Relaxed surfaces of CaFeO3 (Pnma)

Miller indices refer to the conventional cell with roughly a = 5.4 Å, b = 7.5 Å, c = 5.3 Å. A slab's termination, or an adsorbate's site, needn't be the most stable one. Unless it was free, the lattice is the bulk crystal's, which may come from another functional.

A (121) slab with O added as an adsorbate (12 Ca, 12 Fe and 37 O atoms, net moment 45.4 μB), relaxed in RPBE with the first 36 atoms held:
61
Lattice="7.6172 0 0 -0.0599 10.7596 0 0 0 22.8056" pbc="T T F"
O 3.728 1.601 6.414
O 7.499 3.756 6.419
O 3.876 6.921 6.443
O 7.423 9.279 6.456
O 1.939 5.229 6.979
Ca 1.883 2.771 7.291
O 1.887 10.55 7.334
Fe 3.817 0.185 7.435
Ca 5.615 2.782 7.375
Fe 0.079 5.192 7.411
Ca 2.02 8.121 7.425
O 5.832 0.41 7.452
Fe 3.756 5.514 7.464
Ca 5.778 7.894 7.505
Fe -0.056 10.634 7.497
O 5.688 5.346 7.611
O 0.202 6.877 8.212
O 4.024 9.29 8.269
O 3.612 3.856 8.456
O 0.381 1.526 8.604
O 3.629 1.142 9.139
O 0.262 4.219 9.102
O 3.46 6.603 9.087
O 7.388 9.582 9.173
O 5.769 2.65 9.747
Ca 5.647 0.138 9.996
Ca 5.9 5.244 10.134
O 5.71 7.654 10.083
Ca 1.777 0.099 10.172
Fe 0.03 2.671 10.153
Fe 3.839 2.671 10.153
Fe 0 8.051 10.153
Fe 3.809 8.051 10.153
O 1.907 8.448 10.223
Ca 2.03 5.205 10.31
O 1.908 2.693 10.559
O 4.032 4.234 11.128
O 0.233 6.561 11.128
O 7.437 1.076 11.168
O 4.144 9.535 11.175
O 7.327 3.701 11.613
O 4.084 1.573 11.844
O 3.625 6.912 11.933
O 7.427 9.209 12.024
O 2.004 0.002 12.617
Fe 7.589 0.132 12.827
O 1.892 5.116 12.756
Fe 3.871 5.234 12.801
O 5.732 5.687 12.767
Ca 5.594 8.057 12.831
Ca 1.825 8.168 12.752
Fe 3.821 10.627 12.797
Ca 1.938 2.75 12.987
Fe 0.016 5.451 13.121
Ca 5.87 2.641 13.177
O 5.733 0.106 13.253
O 3.711 9.228 13.824
O 0.214 1.464 13.901
O 3.957 3.855 13.855
O 0.14 6.937 13.92
O 7.471 4.259 14.264

A (121) slab with O added as an adsorbate (12 Ca, 12 Fe and 37 O atoms, net moment 44.3 μB), relaxed in RPBE with the first 36 atoms held:
61
Lattice="7.6172 0 0 -0.0599 10.7596 0 0 0 22.8056" pbc="T T F"
O 3.728 1.601 6.414
O 7.499 3.756 6.419
O 3.876 6.921 6.443
O 7.423 9.279 6.456
O 1.939 5.229 6.979
Ca 1.883 2.771 7.291
O 1.887 10.55 7.334
Fe 3.817 0.185 7.435
Ca 5.615 2.782 7.375
Fe 0.079 5.192 7.411
Ca 2.02 8.121 7.425
O 5.832 0.41 7.452
Fe 3.756 5.514 7.464
Ca 5.778 7.894 7.505
Fe -0.056 10.634 7.497
O 5.688 5.346 7.611
O 0.202 6.877 8.212
O 4.024 9.29 8.269
O 3.612 3.856 8.456
O 0.381 1.526 8.604
O 3.629 1.142 9.139
O 0.262 4.219 9.102
O 3.46 6.603 9.087
O 7.388 9.582 9.173
O 5.769 2.65 9.747
Ca 5.647 0.138 9.996
Ca 5.9 5.244 10.134
O 5.71 7.654 10.083
Ca 1.777 0.099 10.172
Fe 0.03 2.671 10.153
Fe 3.839 2.671 10.153
Fe 0 8.051 10.153
Fe 3.809 8.051 10.153
O 1.907 8.448 10.223
Ca 2.03 5.205 10.31
O 1.908 2.693 10.559
O 0.232 6.497 11.129
O 4.102 9.603 11.109
O 7.419 1.11 11.188
O 4.034 4.181 11.17
O 3.632 7.066 11.648
O 7.381 3.76 11.707
O 4.054 1.531 11.796
O 7.405 9.168 12.144
O 1.975 0.011 12.658
O 1.902 4.947 12.752
O 5.739 5.439 12.779
Fe 0.042 5.452 12.758
Fe 3.845 10.593 12.756
Fe 7.584 0.124 12.882
Ca 2.015 2.555 12.89
Ca 1.868 8.125 12.861
Ca 5.798 2.574 12.958
Ca 5.555 7.862 13.019
Fe 3.823 5.154 13.095
O 5.72 0.15 13.252
O 0.136 6.767 13.846
O 3.744 9.225 13.801
O 0.161 1.564 13.875
O 3.934 3.671 13.935
O 3.688 6.389 14.193

A (121) slab with CO added as an adsorbate (1 C, 12 Ca, 12 Fe and 37 O atoms, net moment 45.8 μB), relaxed in RPBE with the first 36 atoms held:
62
Lattice="7.6172 0 0 -0.0599 10.7596 0 0 0 22.8056" pbc="T T F"
O 3.728 1.601 6.414
O 7.499 3.756 6.419
O 3.876 6.921 6.443
O 7.423 9.279 6.456
O 1.939 5.229 6.979
Ca 1.883 2.771 7.291
O 1.887 10.55 7.334
Fe 3.817 0.185 7.435
Ca 5.615 2.782 7.375
Fe 0.079 5.192 7.411
Ca 2.02 8.121 7.425
O 5.832 0.41 7.452
Fe 3.756 5.514 7.464
Ca 5.778 7.894 7.505
Fe -0.056 10.634 7.497
O 5.688 5.346 7.611
O 0.202 6.877 8.212
O 4.024 9.29 8.269
O 3.612 3.856 8.456
O 0.381 1.526 8.604
O 3.629 1.142 9.139
O 0.262 4.219 9.102
O 3.46 6.603 9.087
O 7.388 9.582 9.173
O 5.769 2.65 9.747
Ca 5.647 0.138 9.996
Ca 5.9 5.244 10.134
O 5.71 7.654 10.083
Ca 1.777 0.099 10.172
Fe 0.03 2.671 10.153
Fe 3.839 2.671 10.153
Fe 0 8.051 10.153
Fe 3.809 8.051 10.153
O 1.907 8.448 10.223
Ca 2.03 5.205 10.31
O 1.908 2.693 10.559
O 4.046 4.23 11.19
O 0.217 6.538 11.183
O 7.433 1.078 11.263
O 4.171 9.471 11.327
O 7.351 3.827 11.723
O 4.167 1.556 11.841
O 7.419 9.259 12.065
O 3.629 6.889 12.306
Ca 1.739 8.164 12.729
Fe 3.915 10.717 12.717
Fe 0.032 5.456 12.839
Ca 5.729 7.874 12.781
Fe 7.35 0.139 12.905
Ca 1.912 2.57 12.945
O 1.832 4.958 12.897
O 2.126 10.648 12.933
Ca 5.739 2.847 13.04
Fe 3.786 5.152 12.958
O 5.73 5.406 13.074
O 5.523 10.435 13.578
O 7.567 1.572 13.89
O 0.134 6.864 13.86
O 3.808 3.696 13.954
O 2.597 8.013 15.516
C 2.038 7.429 16.375
O 1.501 6.863 17.245

A (121) slab with CO added as an adsorbate (1 C, 12 Ca, 12 Fe and 37 O atoms, net moment 45.3 μB), relaxed in RPBE with the first 36 atoms held:
62
Lattice="7.6172 0 0 -0.0599 10.7596 0 0 0 22.8056" pbc="T T F"
O 3.728 1.601 6.414
O 7.499 3.756 6.419
O 3.876 6.921 6.443
O 7.423 9.279 6.456
O 1.939 5.229 6.979
Ca 1.883 2.771 7.291
O 1.887 10.55 7.334
Fe 3.817 0.185 7.435
Ca 5.615 2.782 7.375
Fe 0.079 5.192 7.411
Ca 2.02 8.121 7.425
O 5.832 0.41 7.452
Fe 3.756 5.514 7.464
Ca 5.778 7.894 7.505
Fe -0.056 10.634 7.497
O 5.688 5.346 7.611
O 0.202 6.877 8.212
O 4.024 9.29 8.269
O 3.612 3.856 8.456
O 0.381 1.526 8.604
O 3.629 1.142 9.139
O 0.262 4.219 9.102
O 3.46 6.603 9.087
O 7.388 9.582 9.173
O 5.769 2.65 9.747
Ca 5.647 0.138 9.996
Ca 5.9 5.244 10.134
O 5.71 7.654 10.083
Ca 1.777 0.099 10.172
Fe 0.03 2.671 10.153
Fe 3.839 2.671 10.153
Fe 0 8.051 10.153
Fe 3.809 8.051 10.153
O 1.907 8.448 10.223
Ca 2.03 5.205 10.31
O 1.908 2.693 10.559
O 7.416 1.04 11.24
O 4.057 4.146 11.241
O 0.223 6.567 11.211
O 4.158 9.55 11.246
O 7.342 3.817 11.697
O 4.265 1.366 12.147
O 3.588 6.811 12.093
O 7.283 9.304 12.467
O 1.978 0.061 12.843
Fe 0.024 5.449 12.832
Fe 3.736 10.503 12.779
Fe 0.103 0.242 12.859
O 1.831 4.964 12.88
Fe 3.771 5.157 12.929
Ca 1.774 8.092 12.868
Ca 2.007 2.631 12.986
O 5.713 5.422 13.05
Ca 5.596 7.805 12.954
Ca 5.733 2.882 13.062
O 7.547 1.623 13.914
O 0.145 6.792 13.912
O 3.904 9.193 13.907
O 3.815 3.756 13.991
O 4.943 0.954 16.431
C 5.535 10.752 16.609
O 6.188 9.792 16.789

A (121) slab with CO added as an adsorbate (1 C, 12 Ca, 12 Fe and 37 O atoms, net moment 44.8 μB), relaxed in RPBE with the first 36 atoms held:
62
Lattice="7.6172 0 0 -0.0599 10.7596 0 0 0 22.8056" pbc="T T F"
O 3.728 1.601 6.414
O 7.499 3.756 6.419
O 3.876 6.921 6.443
O 7.423 9.279 6.456
O 1.939 5.229 6.979
Ca 1.883 2.771 7.291
O 1.887 10.55 7.334
Fe 3.817 0.185 7.435
Ca 5.615 2.782 7.375
Fe 0.079 5.192 7.411
Ca 2.02 8.121 7.425
O 5.832 0.41 7.452
Fe 3.756 5.514 7.464
Ca 5.778 7.894 7.505
Fe -0.056 10.634 7.497
O 5.688 5.346 7.611
O 0.202 6.877 8.212
O 4.024 9.29 8.269
O 3.612 3.856 8.456
O 0.381 1.526 8.604
O 3.629 1.142 9.139
O 0.262 4.219 9.102
O 3.46 6.603 9.087
O 7.388 9.582 9.173
O 5.769 2.65 9.747
Ca 5.647 0.138 9.996
Ca 5.9 5.244 10.134
O 5.71 7.654 10.083
Ca 1.777 0.099 10.172
Fe 0.03 2.671 10.153
Fe 3.839 2.671 10.153
Fe 0 8.051 10.153
Fe 3.809 8.051 10.153
O 1.907 8.448 10.223
Ca 2.03 5.205 10.31
O 1.908 2.693 10.559
O 0.239 6.523 11.137
O 7.418 1.102 11.197
O 4.048 4.199 11.2
O 4.161 9.482 11.227
O 7.321 3.761 11.645
O 4.06 1.445 11.846
O 3.583 6.76 12.026
O 7.405 9.211 12.078
O 1.923 10.729 12.706
O 1.798 4.842 12.802
Fe 0.052 5.486 12.813
Ca 5.604 7.948 12.844
Ca 1.843 8.23 12.768
Fe 7.594 0.136 12.893
Ca 2.052 2.504 12.9
Ca 5.798 2.567 12.95
O 5.816 5.491 12.905
Fe 3.874 10.567 12.852
Fe 3.784 5.162 12.962
O 5.738 0.098 13.334
O 0.165 1.576 13.878
O 3.938 3.644 13.871
O 0.249 6.831 13.854
O 3.757 9.141 13.855
C 3.606 5.826 14.707
O 3.502 6.078 15.82

A (121) slab (12 Ca, 12 Fe and 36 O atoms, net moment 46.3 μB), relaxed in RPBE with the first 36 atoms held:
60
Lattice="7.6172 0 0 -0.0599 10.7596 0 0 0 22.8056" pbc="T T F"
O 3.728 1.601 6.414
O 7.499 3.756 6.419
O 3.876 6.921 6.443
O 7.423 9.279 6.456
O 1.939 5.229 6.979
Ca 1.883 2.771 7.291
O 1.887 10.55 7.334
Fe 3.817 0.185 7.435
Ca 5.615 2.782 7.375
Fe 0.079 5.192 7.411
Ca 2.02 8.121 7.425
O 5.832 0.41 7.452
Fe 3.756 5.514 7.464
Ca 5.778 7.894 7.505
Fe -0.056 10.634 7.497
O 5.688 5.346 7.611
O 0.202 6.877 8.212
O 4.024 9.29 8.269
O 3.612 3.856 8.456
O 0.381 1.526 8.604
O 3.629 1.142 9.139
O 0.262 4.219 9.102
O 3.46 6.603 9.087
O 7.388 9.582 9.173
O 5.769 2.65 9.747
Ca 5.647 0.138 9.996
Ca 5.9 5.244 10.134
O 5.71 7.654 10.083
Ca 1.777 0.099 10.172
Fe 0.03 2.671 10.153
Fe 3.839 2.671 10.153
Fe 0 8.051 10.153
Fe 3.809 8.051 10.153
O 1.907 8.448 10.223
Ca 2.03 5.205 10.31
O 1.908 2.693 10.559
O 0.23 6.521 11.135
O 7.415 1.123 11.204
O 4.049 4.2 11.165
O 4.156 9.499 11.218
O 7.297 3.816 11.702
O 4.064 1.486 11.848
O 3.594 6.809 12.036
O 7.414 9.224 12.095
O 1.929 10.755 12.696
Fe 0.055 5.465 12.809
Ca 1.837 8.204 12.801
Fe 3.86 10.586 12.841
Fe 7.597 0.149 12.894
Ca 2.06 2.558 12.93
O 1.846 4.931 12.855
Fe 3.859 5.156 12.871
Ca 5.597 7.979 12.883
Ca 5.793 2.57 13.013
O 5.729 5.549 12.972
O 5.735 0.112 13.327
O 0.176 1.585 13.887
O 3.948 3.738 13.891
O 0.194 6.819 13.852
O 3.74 9.178 13.861

A (121) slab with N added as an adsorbate (12 Ca, 12 Fe, 1 N and 36 O atoms, net moment 44.1 μB), relaxed in RPBE with the first 36 atoms held:
61
Lattice="7.6172 0 0 -0.0599 10.7596 0 0 0 22.8056" pbc="T T F"
O 3.728 1.601 6.414
O 7.499 3.756 6.419
O 3.876 6.921 6.443
O 7.423 9.279 6.456
O 1.939 5.229 6.979
Ca 1.883 2.771 7.291
O 1.887 10.55 7.334
Fe 3.817 0.185 7.435
Ca 5.615 2.782 7.375
Fe 0.079 5.192 7.411
Ca 2.02 8.121 7.425
O 5.832 0.41 7.452
Fe 3.756 5.514 7.464
Ca 5.778 7.894 7.505
Fe -0.056 10.634 7.497
O 5.688 5.346 7.611
O 0.202 6.877 8.212
O 4.024 9.29 8.269
O 3.612 3.856 8.456
O 0.381 1.526 8.604
O 3.629 1.142 9.139
O 0.262 4.219 9.102
O 3.46 6.603 9.087
O 7.388 9.582 9.173
O 5.769 2.65 9.747
Ca 5.647 0.138 9.996
Ca 5.9 5.244 10.134
O 5.71 7.654 10.083
Ca 1.777 0.099 10.172
Fe 0.03 2.671 10.153
Fe 3.839 2.671 10.153
Fe 0 8.051 10.153
Fe 3.809 8.051 10.153
O 1.907 8.448 10.223
Ca 2.03 5.205 10.31
O 1.908 2.693 10.559
O 7.406 1.116 11.223
O 4.06 4.15 11.23
O 0.234 6.533 11.157
O 4.185 9.54 11.251
O 7.346 3.865 11.676
O 7.364 9.255 11.997
O 4.23 1.373 12.114
O 3.594 6.814 12.052
O 1.951 0.037 12.751
Fe 0.029 5.478 12.813
Ca 1.78 8.12 12.785
Fe 3.685 10.513 12.759
Ca 1.971 2.597 12.949
O 1.834 4.978 12.89
Fe 3.785 5.165 12.919
Ca 5.627 7.88 12.851
Fe 7.614 0.108 12.989
Ca 5.757 2.861 12.98
O 5.717 5.463 13.015
O 7.596 1.689 13.803
O 0.136 6.857 13.849
O 3.862 9.207 13.874
O 3.842 3.76 13.959
N 7.003 10.095 14.51
O 6.866 10.363 15.652

A (121) slab with N added as an adsorbate (12 Ca, 12 Fe, 1 N and 36 O atoms, net moment 45.3 μB), relaxed in RPBE with the first 36 atoms held:
61
Lattice="7.6172 0 0 -0.0599 10.7596 0 0 0 22.8056" pbc="T T F"
O 3.728 1.601 6.414
O 7.499 3.756 6.419
O 3.876 6.921 6.443
O 7.423 9.279 6.456
O 1.939 5.229 6.979
Ca 1.883 2.771 7.291
O 1.887 10.55 7.334
Fe 3.817 0.185 7.435
Ca 5.615 2.782 7.375
Fe 0.079 5.192 7.411
Ca 2.02 8.121 7.425
O 5.832 0.41 7.452
Fe 3.756 5.514 7.464
Ca 5.778 7.894 7.505
Fe -0.056 10.634 7.497
O 5.688 5.346 7.611
O 0.202 6.877 8.212
O 4.024 9.29 8.269
O 3.612 3.856 8.456
O 0.381 1.526 8.604
O 3.629 1.142 9.139
O 0.262 4.219 9.102
O 3.46 6.603 9.087
O 7.388 9.582 9.173
O 5.769 2.65 9.747
Ca 5.647 0.138 9.996
Ca 5.9 5.244 10.134
O 5.71 7.654 10.083
Ca 1.777 0.099 10.172
Fe 0.03 2.671 10.153
Fe 3.839 2.671 10.153
Fe 0 8.051 10.153
Fe 3.809 8.051 10.153
O 1.907 8.448 10.223
Ca 2.03 5.205 10.31
O 1.908 2.693 10.559
O 4.074 4.124 11.106
O 0.231 6.498 11.232
O 7.342 1.275 11.334
O 4.158 9.384 11.338
O 4.074 1.414 11.901
O 7.436 9.312 12.024
O 7.534 4.065 12.489
O 1.953 0.061 12.717
O 2.654 5.951 12.837
Fe 7.601 0.176 12.947
Ca 1.964 2.584 12.925
Fe 7.312 5.784 12.935
Ca 1.757 8.239 12.868
Fe 3.806 10.603 12.892
O 5.48 5.941 12.963
Ca 5.77 2.537 13.066
Ca 5.706 8.367 13.211
O 5.734 0.024 13.427
Fe 3.897 5.323 13.833
O 3.623 9.176 13.912
O 0.154 1.553 14.003
O 3.78 3.605 14.018
O 0.03 7.136 13.984
N 3.992 5.905 15.471
O 3.615 6.797 16.155

A (121) slab with N added as an adsorbate (12 Ca, 12 Fe, 1 N and 36 O atoms, net moment 44.7 μB), relaxed in RPBE with the first 36 atoms held:
61
Lattice="7.6172 0 0 -0.0599 10.7596 0 0 0 22.8056" pbc="T T F"
O 3.728 1.601 6.414
O 7.499 3.756 6.419
O 3.876 6.921 6.443
O 7.423 9.279 6.456
O 1.939 5.229 6.979
Ca 1.883 2.771 7.291
O 1.887 10.55 7.334
Fe 3.817 0.185 7.435
Ca 5.615 2.782 7.375
Fe 0.079 5.192 7.411
Ca 2.02 8.121 7.425
O 5.832 0.41 7.452
Fe 3.756 5.514 7.464
Ca 5.778 7.894 7.505
Fe -0.056 10.634 7.497
O 5.688 5.346 7.611
O 0.202 6.877 8.212
O 4.024 9.29 8.269
O 3.612 3.856 8.456
O 0.381 1.526 8.604
O 3.629 1.142 9.139
O 0.262 4.219 9.102
O 3.46 6.603 9.087
O 7.388 9.582 9.173
O 5.769 2.65 9.747
Ca 5.647 0.138 9.996
Ca 5.9 5.244 10.134
O 5.71 7.654 10.083
Ca 1.777 0.099 10.172
Fe 0.03 2.671 10.153
Fe 3.839 2.671 10.153
Fe 0 8.051 10.153
Fe 3.809 8.051 10.153
O 1.907 8.448 10.223
Ca 2.03 5.205 10.31
O 1.908 2.693 10.559
O 0.245 6.508 11.125
O 7.392 1.133 11.239
O 4.061 4.164 11.239
O 4.14 9.539 11.204
O 7.342 3.793 11.721
O 3.992 1.523 12.03
O 3.604 6.871 11.956
O 7.417 9.192 12.049
O 1.892 10.705 12.701
Ca 1.908 2.528 12.83
Fe 3.866 5.221 12.848
Fe 0.058 5.475 12.801
Ca 1.833 8.18 12.782
Fe -0.001 0.075 12.91
Ca 5.904 2.443 12.902
O 1.861 4.928 12.867
O 5.737 5.58 12.884
Ca 5.592 8.01 12.86
Fe 3.844 10.568 12.875
O 5.746 0.029 13.319
O 0.173 1.519 13.918
O 0.187 6.829 13.851
O 3.716 9.143 13.872
N 4.067 4.209 14.296
O 4.901 3.796 15.066

A (121) slab with H added as an adsorbate (12 Ca, 12 Fe, 1 H and 36 O atoms, net moment 45.9 μB), relaxed in RPBE with the first 36 atoms held:
61
Lattice="7.6172 0 0 -0.0599 10.7596 0 0 0 22.8056" pbc="T T F"
O 3.728 1.601 6.414
O 7.499 3.756 6.419
O 3.876 6.921 6.443
O 7.423 9.279 6.456
O 1.939 5.229 6.979
Ca 1.883 2.771 7.291
O 1.887 10.55 7.334
Fe 3.817 0.185 7.435
Ca 5.615 2.782 7.375
Fe 0.079 5.192 7.411
Ca 2.02 8.121 7.425
O 5.832 0.41 7.452
Fe 3.756 5.514 7.464
Ca 5.778 7.894 7.505
Fe -0.056 10.634 7.497
O 5.688 5.346 7.611
O 0.202 6.877 8.212
O 4.024 9.29 8.269
O 3.612 3.856 8.456
O 0.381 1.526 8.604
O 3.629 1.142 9.139
O 0.262 4.219 9.102
O 3.46 6.603 9.087
O 7.388 9.582 9.173
O 5.769 2.65 9.747
Ca 5.647 0.138 9.996
Ca 5.9 5.244 10.134
O 5.71 7.654 10.083
Ca 1.777 0.099 10.172
Fe 0.03 2.671 10.153
Fe 3.839 2.671 10.153
Fe 0 8.051 10.153
Fe 3.809 8.051 10.153
O 1.907 8.448 10.223
Ca 2.03 5.205 10.31
O 1.908 2.693 10.559
O 7.415 1.113 11.233
O 4.052 4.187 11.179
O 0.227 6.531 11.156
O 4.172 9.478 11.299
O 7.316 3.815 11.71
O 4.074 1.476 11.843
O 3.602 6.789 12.03
O 7.417 9.248 12.141
Fe 0.048 5.462 12.824
Ca 5.621 7.923 12.827
Ca 1.823 8.164 12.773
O 1.975 10.745 12.756
Fe 3.883 10.668 12.803
Fe 7.594 0.168 12.91
Ca 2.018 2.592 12.925
O 1.845 4.949 12.879
Fe 3.847 5.144 12.884
Ca 5.797 2.612 13.022
O 5.732 5.512 12.997
O 5.679 0.128 13.407
O 0.166 1.602 13.912
O 3.925 3.714 13.899
O 0.176 6.829 13.862
O 3.744 9.01 14.012
H 3.83 9.297 14.934

A (121) slab with OH added as an adsorbate (12 Ca, 12 Fe, 1 H and 37 O atoms, net moment 45.4 μB), relaxed in RPBE with the first 36 atoms held:
62
Lattice="7.6172 0 0 -0.0599 10.7596 0 0 0 22.8056" pbc="T T F"
O 3.728 1.601 6.414
O 7.499 3.756 6.419
O 3.876 6.921 6.443
O 7.423 9.279 6.456
O 1.939 5.229 6.979
Ca 1.883 2.771 7.291
O 1.887 10.55 7.334
Fe 3.817 0.185 7.435
Ca 5.615 2.782 7.375
Fe 0.079 5.192 7.411
Ca 2.02 8.121 7.425
O 5.832 0.41 7.452
Fe 3.756 5.514 7.464
Ca 5.778 7.894 7.505
Fe -0.056 10.634 7.497
O 5.688 5.346 7.611
O 0.202 6.877 8.212
O 4.024 9.29 8.269
O 3.612 3.856 8.456
O 0.381 1.526 8.604
O 3.629 1.142 9.139
O 0.262 4.219 9.102
O 3.46 6.603 9.087
O 7.388 9.582 9.173
O 5.769 2.65 9.747
Ca 5.647 0.138 9.996
Ca 5.9 5.244 10.134
O 5.71 7.654 10.083
Ca 1.777 0.099 10.172
Fe 0.03 2.671 10.153
Fe 3.839 2.671 10.153
Fe 0 8.051 10.153
Fe 3.809 8.051 10.153
O 1.907 8.448 10.223
Ca 2.03 5.205 10.31
O 1.908 2.693 10.559
O 0.242 6.493 11.1
O 7.424 1.097 11.174
O 4.04 4.209 11.151
O 4.141 9.535 11.252
O 7.247 3.779 11.73
O 4.103 1.473 11.786
O 7.446 9.136 11.921
O 3.578 6.843 11.958
O 1.899 10.637 12.559
Ca 1.835 8.162 12.744
Fe 0.034 0.085 12.786
O 1.846 4.906 12.826
Fe 3.903 5.202 12.817
Fe 0.064 5.443 12.779
Ca 5.603 8.04 12.81
O 5.733 5.649 12.87
Fe 3.856 10.594 12.881
Ca 2.166 2.5 13.045
Ca 5.742 2.414 13.166
O 5.764 10.651 13.184
O 0.196 1.475 13.848
O 0.21 6.798 13.827
O 4.037 3.878 13.905
O 3.708 9.163 13.859
O 3.7 1.093 14.328
H 3.607 0.56 15.134

A (121) slab with OH added as an adsorbate (12 Ca, 12 Fe, 1 H and 37 O atoms, net moment 45.9 μB), relaxed in RPBE with the first 36 atoms held:
62
Lattice="7.6172 0 0 -0.0599 10.7596 0 0 0 22.8056" pbc="T T F"
O 3.728 1.601 6.414
O 7.499 3.756 6.419
O 3.876 6.921 6.443
O 7.423 9.279 6.456
O 1.939 5.229 6.979
Ca 1.883 2.771 7.291
O 1.887 10.55 7.334
Fe 3.817 0.185 7.435
Ca 5.615 2.782 7.375
Fe 0.079 5.192 7.411
Ca 2.02 8.121 7.425
O 5.832 0.41 7.452
Fe 3.756 5.514 7.464
Ca 5.778 7.894 7.505
Fe -0.056 10.634 7.497
O 5.688 5.346 7.611
O 0.202 6.877 8.212
O 4.024 9.29 8.269
O 3.612 3.856 8.456
O 0.381 1.526 8.604
O 3.629 1.142 9.139
O 0.262 4.219 9.102
O 3.46 6.603 9.087
O 7.388 9.582 9.173
O 5.769 2.65 9.747
Ca 5.647 0.138 9.996
Ca 5.9 5.244 10.134
O 5.71 7.654 10.083
Ca 1.777 0.099 10.172
Fe 0.03 2.671 10.153
Fe 3.839 2.671 10.153
Fe 0 8.051 10.153
Fe 3.809 8.051 10.153
O 1.907 8.448 10.223
Ca 2.03 5.205 10.31
O 1.908 2.693 10.559
O 0.242 6.524 11.129
O 7.424 1.096 11.187
O 4.026 4.216 11.181
O 4.136 9.526 11.192
O 7.348 3.757 11.66
O 4.07 1.536 11.784
O 3.61 6.819 11.873
O 7.405 9.198 12.228
O 2.002 0.045 12.669
O 1.818 4.936 12.787
Fe 0.039 5.473 12.777
O 5.799 5.456 12.8
Fe 3.842 10.616 12.794
Fe 7.568 0.156 12.903
Ca 2.035 2.568 12.903
Fe 3.81 5.231 12.92
Ca 1.878 8.118 12.913
Ca 5.784 2.621 12.975
Ca 5.548 7.875 13.065
O 5.704 0.2 13.294
O 0.162 1.608 13.879
O 3.928 3.765 13.873
O 0.14 6.789 13.879
O 3.739 9.265 13.858
O 3.71 6.43 14.387
H 3.721 5.883 15.192
